Relaxed structures from a DFT study of Cl on O's site in amorphous Ga-Zn oxide (Ga:Zn = 1:1)

They can include metastable forms and reference structures, such as a clean host or a free molecule. Learned potentials proposed many of the starting structures, and made any amorphous part.

A periodic cell (ClGa36O89Zn36, charge +1), relaxed in r2SCAN:
162
Lattice="12.613 0 0 0 12.613 0 0 0 12.613" pbc="T T T"
O 4.541 8.771 0.004
O 11.991 10.649 0.012
O 2.564 10.546 0.096
O 10.449 0.68 0.171
Zn 6.123 7.016 0.381
O 0.003 7.521 0.565
O 8.646 10.995 0.633
O 6.42 1.143 0.834
Zn 6.853 3.035 0.849
O 6.995 8.684 1.023
O 0.93 3.203 1.141
Zn 9.1 5.285 1.113
O 3.876 0.17 1.157
Zn 4.012 2.108 1.271
O 11.14 5.168 1.312
Zn 8.971 8.742 1.304
Zn 0.179 1.413 1.409
Zn 9.514 1.873 1.429
O 8.565 3.505 1.381
Ga 3.452 9.468 1.407
Ga 4.503 5.216 1.603
Ga 5.615 12.245 1.703
Ga 12.033 11.043 1.796
O 0.779 12.281 1.752
O 5.274 3.564 1.943
O 5.696 6.473 2.277
Ga 0.519 7.979 2.27
O 2.403 8.202 2.292
O 11.285 2.106 2.42
O 8.765 6.769 2.365
Ga 8.852 11.524 2.405
O 2.924 5.241 2.488
O 4.721 10.324 2.507
Zn 2.486 12.413 2.492
Ga 1.917 3.705 2.61
Ga 11.532 3.901 2.584
Zn 6.631 9.586 2.827
O 6.92 11.56 2.822
O 10.703 11.716 2.804
O 8.787 0.768 2.896
O 2.856 2.134 2.904
O 12.434 9.578 2.866
O 8.813 9.673 3.007
Ga 7.171 6.776 3.378
Zn 10.428 6.459 3.471
O 12.385 6.779 3.494
O 0.454 4.058 3.663
Zn 2.929 6.931 3.655
O 5.062 0.5 3.83
Zn 10.651 0.778 3.755
Zn 5.879 3.822 3.767
O 10.287 4.456 3.895
Zn 7.157 0.782 3.97
O 2.757 11.368 4.054
Ga 4.549 11.257 4.218
O 6.945 8.354 4.355
Ga 3.795 1.752 4.518
O 6.954 5.339 4.517
Zn 8.528 4.043 4.594
O 7.209 2.651 4.667
Ga 0.514 5.608 4.737
Ga 12.196 10.063 4.687
Ga 8.902 9.01 4.755
O 9.568 7.276 5.002
O 4.485 3.401 5.081
O 2.24 5.939 5.122
O 12.57 11.823 5.106
O 10.466 9.987 5.248
Cl 3.825 8.451 5.376
O 10.478 1.679 5.508
O 0.595 8.814 5.548
O 2.522 1.199 5.617
Zn 1.813 12.064 5.611
O 7.729 0.041 5.734
Zn 10.901 3.575 5.67
O 5.517 10.806 5.695
Zn 3.291 4.658 6.092
O 12.203 4.901 6.146
Zn 6.093 2.708 6.318
Zn 6.414 9.044 6.296
Zn 6.404 5.709 6.381
O 8.246 9.711 6.424
Zn 11.825 0.278 6.498
Ga 9.064 0.975 6.529
O 9.281 4.547 6.477
Ga 9.309 6.421 6.595
Ga 1.821 9.232 6.722
Ga 6.23 12.177 6.696
O 5.25 1.134 6.898
Ga 9.843 10.478 6.915
O 7.646 6.96 7.122
O 4.567 5.778 7.242
O 2.159 10.932 7.244
Zn 2.226 1.758 7.419
O 10.091 12.248 7.366
O 2.4 3.677 7.455
O 6.576 4.102 7.519
O 0.389 1.18 7.579
O 10.755 6.757 7.769
Zn 4.07 7.557 7.783
Ga 11.956 5.351 7.888
O 8.557 1.837 8.037
Zn 8.438 3.763 8.123
O 5.636 8.647 8.108
O 2.276 8.207 8.172
O 10.971 9.841 8.208
O 6.05 11.959 8.541
O 11.261 3.882 8.742
Ga 5.14 4.693 8.719
O 3.082 0.587 8.773
Ga 4.89 0.916 8.767
O 0.842 5.828 8.841
Zn 7.124 7.5 8.936
Ga 10.724 8.192 8.941
Zn 12.355 2.207 8.976
Ga 2.357 11.537 9.003
Ga 2.017 4.347 9.075
O 4.826 2.862 9.19
Zn 5.548 10.243 9.271
Zn 9.244 0.632 9.372
Ga 1.169 7.53 9.511
Zn 11.636 11.281 9.533
O 6.263 5.84 9.723
O 9.017 7.896 9.652
O 11.153 0.806 9.836
O 3.504 5.08 9.895
O 8.769 4.295 10.002
O 1.228 3.025 10.051
O 12.195 8.26 10.081
O 3.74 10.723 10.106
O 0.88 11.291 10.068
Ga 10.572 4.248 10.437
O 9.915 11.043 10.459
O 6.815 9.435 10.626
O 5.021 0.841 10.836
Zn 8.763 9.544 10.753
Ga 7.241 4.832 10.908
O 2.365 7.568 10.901
O 8.213 0.424 11.024
Ga 4.664 2.743 11.004
O 11.006 5.887 11.184
Zn 3.138 9.255 11.235
Zn 9.35 6.888 11.361
Ga 11.537 1.431 11.512
Ga 2.978 5.923 11.49
O 6.27 3.445 11.627
Ga 6.591 0.414 11.749
O 11.391 3.223 11.67
Ga 1.413 3.079 11.912
Zn 3.891 11.914 11.868
O 0.683 1.146 12.037
O 1.339 5.107 11.96
Zn 11.754 8.853 11.985
Zn 0.959 11.682 12.04
Ga 9.488 11.954 11.989
O 3.321 2.911 12.22
O 7.801 6.008 12.247
O 9.812 8.536 12.24
Ga 6.18 9.657 12.318
O 4.487 5.878 12.52
O 5.798 11.436 12.5
Ga 12.286 5.78 12.565

A periodic cell (ClGa36O89Zn36, charge +1), relaxed in HSE06:
162
Lattice="12.613 0 0 0 12.613 0 0 0 12.613" pbc="T T T"
O 4.529 8.784 0.005
O 12.009 10.632 0.044
O 2.565 10.561 0.107
O 10.438 0.68 0.158
Zn 6.15 6.993 0.386
O 0.003 7.513 0.574
O 8.644 10.997 0.636
O 6.429 1.138 0.819
Zn 6.841 3.034 0.841
O 6.982 8.682 1.014
O 0.945 3.201 1.136
Zn 9.105 5.274 1.12
O 3.89 0.172 1.165
Zn 4.001 2.11 1.278
O 11.147 5.16 1.315
Zn 8.955 8.744 1.302
Zn 0.182 1.421 1.408
Zn 9.511 1.872 1.424
O 8.559 3.499 1.356
Ga 3.452 9.472 1.41
Ga 4.503 5.217 1.595
Ga 5.627 12.25 1.69
Ga 12.042 11.046 1.82
O 0.77 12.295 1.788
O 5.272 3.569 1.939
O 5.709 6.455 2.273
Ga 0.516 7.984 2.272
O 2.396 8.213 2.294
O 11.282 2.115 2.411
O 8.761 6.762 2.368
Ga 8.85 11.521 2.404
O 2.929 5.245 2.479
O 4.722 10.322 2.504
Zn 2.491 12.393 2.482
Ga 1.917 3.717 2.606
Ga 11.529 3.903 2.591
Zn 6.631 9.587 2.821
O 6.911 11.564 2.821
O 10.696 11.716 2.804
O 8.78 0.76 2.886
O 2.856 2.155 2.909
O 12.44 9.577 2.881
O 8.805 9.676 3.01
Ga 7.174 6.774 3.382
Zn 10.426 6.453 3.48
O 12.386 6.782 3.496
Zn 2.932 6.932 3.647
Zn 10.634 0.79 3.737
O 0.454 4.069 3.654
O 5.061 0.512 3.832
Zn 5.87 3.827 3.769
O 10.284 4.45 3.897
Zn 7.16 0.785 3.976
O 2.778 11.364 4.049
Ga 4.567 11.275 4.203
O 6.943 8.351 4.346
Ga 3.787 1.756 4.515
O 6.949 5.343 4.52
Zn 8.52 4.052 4.613
O 7.202 2.657 4.66
Ga 0.516 5.613 4.734
Ga 8.901 9.004 4.75
Ga 12.205 10.043 4.704
O 9.559 7.272 5.001
O 4.477 3.4 5.079
O 2.242 5.933 5.106
O 12.587 11.792 5.128
O 10.474 9.96 5.246
Cl 3.82 8.454 5.385
O 10.469 1.677 5.497
O 2.531 1.183 5.614
O 0.598 8.803 5.573
Zn 1.831 12.044 5.606
Zn 10.907 3.576 5.671
O 5.515 10.824 5.689
O 7.718 0.058 5.75
Zn 3.289 4.664 6.102
O 12.208 4.909 6.144
Zn 6.082 2.71 6.308
Zn 6.411 9.074 6.29
Zn 6.413 5.705 6.392
O 8.252 9.713 6.407
Zn 11.831 0.287 6.478
Ga 9.075 0.962 6.531
O 9.288 4.55 6.478
Ga 9.32 6.421 6.596
Ga 1.827 9.224 6.735
Ga 6.217 12.191 6.698
O 5.245 1.142 6.908
Ga 9.85 10.471 6.9
O 7.663 6.945 7.128
O 4.573 5.776 7.25
O 2.164 10.92 7.254
O 10.104 12.236 7.339
Zn 2.211 1.763 7.405
O 0.363 1.238 7.548
O 2.407 3.683 7.468
O 6.573 4.093 7.52
O 10.763 6.761 7.765
Zn 4.077 7.56 7.781
Ga 11.965 5.358 7.883
O 8.578 1.838 8.028
Zn 8.436 3.761 8.12
O 5.645 8.65 8.102
O 2.277 8.195 8.176
O 10.954 9.837 8.208
O 6.029 11.964 8.536
O 11.265 3.902 8.745
Ga 5.141 4.689 8.721
O 3.071 0.585 8.769
Ga 4.873 0.918 8.765
O 0.846 5.825 8.841
Zn 7.128 7.494 8.926
Ga 10.728 8.191 8.938
Zn 12.348 2.218 8.981
Ga 2.357 11.535 9.005
Ga 2.02 4.346 9.083
O 4.823 2.864 9.195
Zn 5.548 10.244 9.272
Zn 9.24 0.674 9.392
Ga 1.17 7.524 9.512
Zn 11.625 11.281 9.524
O 9.023 7.897 9.65
O 6.27 5.829 9.719
O 11.149 0.812 9.84
O 3.502 5.08 9.902
O 8.773 4.288 10.002
O 1.225 3.032 10.061
O 12.196 8.254 10.074
O 3.732 10.72 10.108
O 0.875 11.297 10.059
Ga 10.575 4.254 10.435
O 9.929 11.029 10.484
O 6.812 9.445 10.634
O 5.022 0.844 10.833
Zn 8.762 9.538 10.757
Ga 7.249 4.825 10.902
O 2.36 7.567 10.901
O 8.205 0.405 11.02
Ga 4.668 2.741 11.003
O 11.008 5.88 11.197
Zn 3.125 9.258 11.247
Zn 9.357 6.89 11.352
Ga 11.535 1.431 11.515
Ga 2.976 5.927 11.49
O 6.268 3.45 11.618
Ga 6.587 0.41 11.741
O 11.383 3.217 11.658
Ga 1.422 3.078 11.913
Zn 3.898 11.909 11.873
O 0.675 1.141 12.041
O 1.343 5.109 11.969
Zn 11.748 8.846 11.995
Zn 0.939 11.672 12.032
Ga 9.483 11.952 11.992
O 3.325 2.901 12.214
O 7.812 5.998 12.236
O 9.808 8.529 12.245
Ga 6.165 9.655 12.316
O 4.481 5.888 12.522
O 5.801 11.436 12.497
Ga 12.29 5.775 12.571

A periodic cell (Ga36O90Zn36), relaxed in r2SCAN:
162
Lattice="12.613 0 0 0 12.613 0 0 0 12.613" pbc="T T T"
O 4.545 8.723 0.029
O 10.405 0.651 0.141
O 2.565 10.455 0.187
Zn 6.082 6.973 0.375
O 12.593 7.447 0.524
O 8.632 10.937 0.612
O 6.441 1.182 0.798
Zn 6.759 3.102 0.85
O 6.993 8.634 1.032
O 0.835 3.152 1.097
Zn 9.066 5.26 1.114
O 3.873 0.122 1.21
Zn 3.928 2.118 1.282
O 8.516 3.481 1.348
O 11.111 5.113 1.288
Zn 8.954 8.696 1.32
Zn 0.188 1.342 1.434
Zn 9.448 1.841 1.394
Ga 3.431 9.278 1.47
Ga 4.374 5.274 1.723
Ga 11.982 11.012 1.783
O 0.782 12.209 1.816
O 5.192 3.587 1.948
Ga 5.61 12.541 1.929
O 5.744 6.404 2.247
Ga 0.443 7.883 2.235
O 11.236 2.051 2.383
O 8.765 6.745 2.373
O 2.268 8.185 2.436
Ga 8.761 11.484 2.389
Ga 1.855 3.658 2.549
O 2.756 5.195 2.452
Zn 2.526 12.246 2.539
Ga 11.493 3.845 2.563
O 12.324 9.5 2.807
O 4.596 9.701 2.846
O 6.829 11.47 2.759
O 10.641 11.694 2.777
O 8.712 0.728 2.869
O 2.744 2.066 2.87
Zn 6.571 9.537 2.85
O 8.791 9.65 3.023
Ga 7.156 6.756 3.382
Zn 10.401 6.403 3.49
O 12.337 6.724 3.505
O 5.238 0.925 3.564
Zn 10.577 0.756 3.722
Zn 5.902 3.759 3.747
O 0.409 3.973 3.658
O 10.269 4.408 3.891
Zn 7.167 0.848 4.035
O 2.814 11.312 4.155
Zn 2.427 7.768 4.347
Ga 3.814 1.783 4.419
O 6.958 8.306 4.405
O 6.948 5.322 4.521
Zn 8.528 4.075 4.647
Ga 12.244 10.041 4.615
Ga 4.183 10.218 4.6
Ga 0.535 5.527 4.689
Ga 8.931 8.973 4.749
O 7.247 2.68 4.774
O 9.558 7.23 5.017
O 4.462 3.439 5.06
O 12.584 11.795 5.081
O 2.175 6.068 5.195
O 0.845 8.852 5.333
O 10.56 9.867 5.26
O 10.421 1.647 5.477
O 2.598 1.212 5.58
Zn 1.809 12.127 5.614
Zn 10.898 3.531 5.673
O 3.532 8.765 5.677
O 5.559 10.641 5.725
O 7.693 12.589 5.735
Zn 3.289 4.733 6.03
O 12.202 4.859 6.124
Zn 6.007 2.718 6.329
Zn 11.819 0.287 6.446
Zn 6.394 5.71 6.366
Zn 6.543 8.962 6.383
O 8.337 9.68 6.427
Ga 9.025 0.923 6.521
O 9.287 4.545 6.511
Ga 9.3 6.417 6.628
Ga 6.152 12.109 6.647
Ga 1.948 9.303 6.689
O 5.236 1.098 6.878
Ga 9.931 10.44 6.899
O 7.632 6.966 7.143
O 4.562 5.836 7.199
O 2.059 11.008 7.28
O 10.117 12.219 7.317
O 0.364 1.319 7.433
Zn 2.251 1.788 7.369
O 2.46 3.708 7.43
O 6.535 4.112 7.52
Zn 4.056 7.674 7.531
O 10.772 6.752 7.764
Ga 11.962 5.329 7.86
O 8.558 1.8 8.033
Zn 8.39 3.726 8.104
O 2.256 8.23 8.146
O 5.637 8.638 8.124
O 11.03 9.811 8.216
O 5.995 11.917 8.509
O 11.251 3.867 8.715
Ga 5.087 4.716 8.705
O 3.059 0.6 8.757
Ga 4.879 0.894 8.759
O 0.841 5.811 8.825
Zn 12.341 2.182 8.945
Zn 7.082 7.482 8.977
Ga 10.733 8.169 8.959
Ga 2.351 11.551 9.043
Ga 2.009 4.325 9.056
O 4.816 2.851 9.167
Zn 5.533 10.223 9.304
Zn 9.234 0.616 9.382
Ga 1.19 7.521 9.482
O 9.018 7.875 9.649
Zn 11.641 11.237 9.563
O 6.235 5.831 9.726
O 11.16 0.764 9.808
O 3.489 5.042 9.905
O 1.22 2.98 10.014
O 8.737 4.246 9.984
O 12.205 8.221 10.09
O 3.715 10.709 10.147
O 0.879 11.282 10.105
Ga 10.544 4.207 10.402
O 9.904 10.999 10.45
O 6.796 9.393 10.654
O 5.015 0.821 10.818
Zn 8.744 9.504 10.776
Ga 7.218 4.808 10.892
O 2.354 7.539 10.902
O 8.176 0.366 11.004
Ga 4.638 2.71 10.982
O 10.976 5.838 11.159
Zn 3.144 9.215 11.268
Zn 9.337 6.856 11.361
Ga 11.531 1.376 11.502
Ga 2.954 5.888 11.503
O 11.386 3.172 11.614
O 6.217 3.456 11.612
Ga 6.557 0.356 11.763
Ga 1.378 3.028 11.883
O 1.307 5.051 11.917
O 0.665 1.075 12.044
Zn 11.747 8.815 11.981
Zn 3.905 11.829 11.972
Ga 9.452 11.917 11.973
Zn 0.98 11.62 12.078
O 3.275 2.833 12.189
O 7.789 5.98 12.229
O 9.807 8.497 12.251
Ga 6.189 9.659 12.367
Ga 12.258 5.704 12.534
O 5.778 11.417 12.517
O 4.412 5.865 12.585
O 11.978 10.62 12.612

A periodic cell (Ga36O90Zn36), relaxed in HSE06:
162
Lattice="12.613 0 0 0 12.613 0 0 0 12.613" pbc="T T T"
O 4.533 8.734 0.031
O 11.986 10.603 0.025
O 10.4 0.654 0.131
O 2.562 10.461 0.205
Zn 6.105 6.954 0.379
O 12.591 7.439 0.533
O 8.634 10.938 0.616
O 6.424 1.182 0.789
Zn 6.753 3.1 0.841
O 6.979 8.635 1.022
O 0.85 3.147 1.087
Zn 9.069 5.25 1.119
O 3.884 0.116 1.226
Zn 3.927 2.117 1.285
O 8.51 3.475 1.333
O 11.116 5.104 1.289
Zn 8.937 8.7 1.316
Zn 0.187 1.348 1.431
Zn 9.446 1.841 1.391
Ga 3.43 9.268 1.477
Ga 4.377 5.276 1.712
Ga 11.985 11.013 1.802
O 0.769 12.219 1.84
O 5.195 3.595 1.945
Ga 5.613 12.563 1.948
O 5.751 6.394 2.245
Ga 0.441 7.885 2.239
O 11.234 2.059 2.377
O 2.76 5.198 2.429
O 8.76 6.737 2.375
O 2.261 8.189 2.439
Ga 8.757 11.481 2.387
Ga 1.853 3.672 2.539
Zn 2.522 12.217 2.526
Ga 11.487 3.846 2.569
O 6.822 11.47 2.749
Zn 6.566 9.539 2.844
O 12.335 9.503 2.819
O 10.633 11.694 2.776
O 8.703 0.722 2.862
O 2.749 2.093 2.87
O 4.59 9.682 2.854
O 8.789 9.653 3.022
Ga 7.155 6.757 3.383
Zn 10.397 6.398 3.498
O 12.335 6.728 3.506
O 5.243 0.943 3.568
O 0.408 3.984 3.644
Zn 10.563 0.766 3.707
Zn 5.89 3.768 3.752
O 10.264 4.403 3.892
Zn 7.176 0.861 4.049
O 2.833 11.308 4.15
Ga 3.806 1.793 4.412
Zn 2.43 7.764 4.355
O 6.961 8.306 4.396
O 6.94 5.33 4.524
Ga 12.256 10.026 4.627
Ga 4.188 10.211 4.602
Zn 8.518 4.09 4.662
Ga 0.531 5.529 4.682
Ga 8.933 8.969 4.741
O 7.239 2.694 4.769
O 9.551 7.228 5.016
O 4.455 3.44 5.062
O 12.602 11.771 5.096
O 2.177 6.052 5.173
O 0.855 8.844 5.348
O 10.572 9.84 5.257
O 10.416 1.645 5.47
O 2.611 1.199 5.576
Zn 1.829 12.11 5.612
Zn 10.898 3.535 5.672
O 3.537 8.766 5.679
O 5.555 10.655 5.726
O 7.684 12.607 5.753
Zn 3.285 4.735 6.043
O 12.204 4.864 6.119
Zn 5.997 2.721 6.323
Zn 11.83 0.295 6.426
Zn 6.402 5.708 6.377
Zn 6.55 8.989 6.38
O 8.347 9.686 6.408
Ga 9.042 0.907 6.529
O 9.291 4.552 6.512
Ga 9.308 6.42 6.627
Ga 1.959 9.297 6.697
Ga 6.144 12.118 6.654
O 5.24 1.104 6.895
Ga 9.943 10.432 6.883
O 7.645 6.961 7.146
O 4.566 5.832 7.209
O 2.071 10.996 7.288
O 10.139 12.205 7.285
O 0.353 1.341 7.424
Zn 2.24 1.791 7.357
O 2.455 3.711 7.441
O 6.532 4.107 7.523
Zn 4.061 7.67 7.544
O 10.778 6.755 7.758
Ga 11.969 5.335 7.852
O 8.578 1.801 8.026
Zn 8.388 3.725 8.1
O 2.254 8.217 8.146
O 5.644 8.64 8.116
O 11.015 9.808 8.216
O 5.981 11.916 8.508
O 11.259 3.882 8.716
Ga 5.088 4.715 8.709
O 3.054 0.597 8.753
Ga 4.868 0.894 8.763
O 0.843 5.809 8.822
Zn 12.338 2.188 8.946
Zn 7.084 7.478 8.968
Ga 10.738 8.168 8.954
Ga 2.349 11.551 9.046
Ga 2.011 4.326 9.065
O 4.809 2.859 9.171
Zn 5.529 10.222 9.306
Zn 9.218 0.671 9.418
Ga 1.189 7.514 9.482
Zn 11.625 11.248 9.548
O 9.027 7.875 9.646
O 6.244 5.822 9.723
O 11.147 0.777 9.813
O 3.486 5.049 9.907
O 1.217 2.988 10.022
O 8.744 4.24 9.982
O 12.206 8.216 10.083
O 0.868 11.291 10.094
O 3.702 10.704 10.15
Ga 10.55 4.214 10.397
O 9.909 10.993 10.47
O 6.794 9.39 10.654
O 5.026 0.829 10.808
Zn 8.744 9.499 10.775
Ga 7.228 4.803 10.885
O 2.349 7.539 10.899
O 8.17 0.36 11.018
Ga 4.647 2.708 10.98
O 10.98 5.832 11.169
Zn 3.128 9.217 11.281
Zn 9.346 6.858 11.351
Ga 11.529 1.381 11.503
Ga 2.953 5.892 11.502
O 11.377 3.17 11.603
O 6.22 3.462 11.604
Ga 6.548 0.349 11.764
Ga 1.391 3.027 11.883
O 1.312 5.053 11.924
O 0.657 1.07 12.045
Zn 11.739 8.805 11.989
Zn 3.909 11.812 11.991
Ga 9.451 11.914 11.978
Zn 0.954 11.611 12.067
O 3.283 2.822 12.182
O 7.801 5.972 12.218
O 9.801 8.491 12.253
Ga 6.174 9.653 12.358
Ga 12.263 5.699 12.538
O 5.779 11.411 12.495
O 4.411 5.875 12.582

A periodic cell (ClGa36O89Zn36, charge -1), relaxed in r2SCAN:
162
Lattice="12.613 0 0 0 12.613 0 0 0 12.613" pbc="T T T"
Ga 12.238 5.838 0.017
O 12.282 10.603 0.023
O 10.213 0.74 0.143
O 4.087 6.335 0.215
O 6.85 1.158 0.447
O 0.025 7.554 0.684
O 8.275 11.371 0.708
Zn 6.895 3.064 0.76
O 6.918 8.771 1.013
Zn 9.196 5.134 1.085
O 4.406 0.076 1.208
O 0.852 3.166 1.228
Ga 6.244 12.159 1.164
Zn 4.099 1.957 1.338
Zn 8.834 8.477 1.292
O 11.157 5.122 1.357
Zn 0.303 1.296 1.489
Ga 4.567 5.221 1.526
Zn 4.378 8.107 1.541
Zn 9.461 1.714 1.639
Zn 2.776 11.764 1.74
O 8.501 3.424 1.755
Ga 12.348 10.979 1.783
O 5.363 3.588 1.892
O 0.977 12.286 2.092
O 8.768 6.709 2.319
O 11.307 1.989 2.445
Ga 0.565 7.885 2.43
Ga 9.089 11.424 2.38
O 5.409 6.605 2.476
Ga 1.963 3.625 2.639
Ga 11.651 3.792 2.55
O 3.033 5.079 2.55
O 10.884 11.708 2.561
O 2.429 8.03 2.754
Zn 6.643 9.497 2.803
O 6.472 11.465 2.844
O 2.97 2.144 2.901
O 8.85 9.672 2.916
O 8.764 0.518 3.046
O 12.582 9.566 2.993
Ga 7.105 6.765 3.213
O 4.664 9.478 3.177
Zn 10.389 6.377 3.5
O 12.346 6.69 3.562
O 0.506 3.98 3.706
Zn 11.041 0.569 3.831
Zn 5.77 3.809 3.799
Zn 8.514 3.766 3.786
O 10.338 4.376 3.822
Zn 3.171 6.519 3.826
O 2.945 11.251 3.768
Zn 7.083 0.724 3.983
Ga 4.861 11.37 3.957
O 5.095 0.623 4.149
Ga 3.03 9.322 4.133
O 7.137 5.215 4.206
O 7.148 8.283 4.304
Ga 3.738 1.786 4.573
O 7.209 2.607 4.607
Ga 8.9 9.017 4.728
Ga 0.48 5.516 4.787
Ga 12.048 10.129 4.751
O 9.798 7.405 5.032
O 12.446 11.979 4.969
O 10.272 10.305 5.149
O 4.426 3.452 5.161
O 2.154 5.891 5.301
Zn 1.813 12.051 5.257
O 10.457 1.665 5.44
O 2.357 1.217 5.531
Cl 4.863 6.993 5.507
Zn 10.697 3.614 5.661
O 5.41 10.787 5.67
O 7.625 12.587 5.761
O 0.178 8.99 5.912
Zn 6.942 5.69 6.078
O 12.117 4.853 6.168
Zn 6.325 9.068 6.215
Zn 6.134 2.7 6.275
Zn 3.189 4.591 6.295
Ga 8.971 1.021 6.363
Ga 1.901 9.256 6.385
O 8.171 9.678 6.402
Zn 11.772 0.315 6.533
O 9.278 4.696 6.476
Ga 9.524 6.528 6.622
Ga 6.071 12.18 6.694
O 5.21 1.21 6.938
Ga 9.671 10.581 6.9
O 2.117 11.021 6.984
O 7.826 6.98 7.157
O 6.542 4.257 7.314
Zn 2.098 1.663 7.368
O 9.977 12.35 7.372
O 2.132 3.57 7.527
O 0.29 1.113 7.696
O 8.463 1.994 7.814
O 10.95 6.802 7.802
Ga 12.109 5.333 7.921
O 3.877 5.589 7.919
Zn 4.01 7.501 7.863
Zn 8.455 3.911 8.034
O 2.256 8.322 7.981
O 5.583 8.609 8.028
O 10.753 9.945 8.222
O 5.921 11.967 8.543
Ga 5.301 4.719 8.639
O 3.004 0.589 8.736
Ga 4.786 1.006 8.766
O 11.33 3.917 8.791
Ga 2.3 11.488 8.772
O 0.975 5.869 8.887
Zn 7.149 7.593 8.912
Ga 10.79 8.263 8.918
Zn 9.313 0.913 9.14
Zn 12.449 2.256 9.08
Ga 2.189 4.394 9.135
O 4.87 2.97 9.174
Zn 5.429 10.192 9.185
Ga 1.214 7.671 9.371
Zn 11.496 11.374 9.469
O 9.108 7.892 9.642
O 6.344 5.865 9.677
O 0.768 11.336 9.795
O 11.1 0.889 9.882
O 8.76 4.214 9.928
O 3.625 10.644 9.899
O 12.247 8.369 10.047
O 1.24 3.109 10.159
Ga 10.557 4.324 10.426
O 3.478 4.788 10.448
O 6.842 9.255 10.458
O 8.216 0.388 10.633
O 4.925 1 10.741
Zn 8.769 9.522 10.719
O 10.02 10.938 10.719
O 2.346 7.684 10.824
Ga 7.304 4.885 10.895
Ga 4.465 3.124 10.993
O 11.091 5.951 11.157
Ga 6.587 0.528 11.312
Zn 9.427 6.939 11.351
Zn 2.942 9.465 11.393
Ga 11.373 1.522 11.593
Ga 2.783 6.071 11.627
Zn 4.009 11.998 11.578
O 6.156 3.648 11.661
Zn 0.877 11.84 11.668
O 11.193 3.296 11.758
Ga 9.252 12.057 11.921
Ga 1.405 3.12 12.004
Zn 11.773 8.886 11.995
O 5.956 11.419 12.018
O 0.517 1.177 12.091
O 1.254 5.128 12.136
Ga 6.132 9.481 12.14
O 8.166 5.782 12.217
O 9.827 8.581 12.3
O 3.274 2.784 12.363
O 2.521 11.157 12.43
O 4.417 9.102 12.547
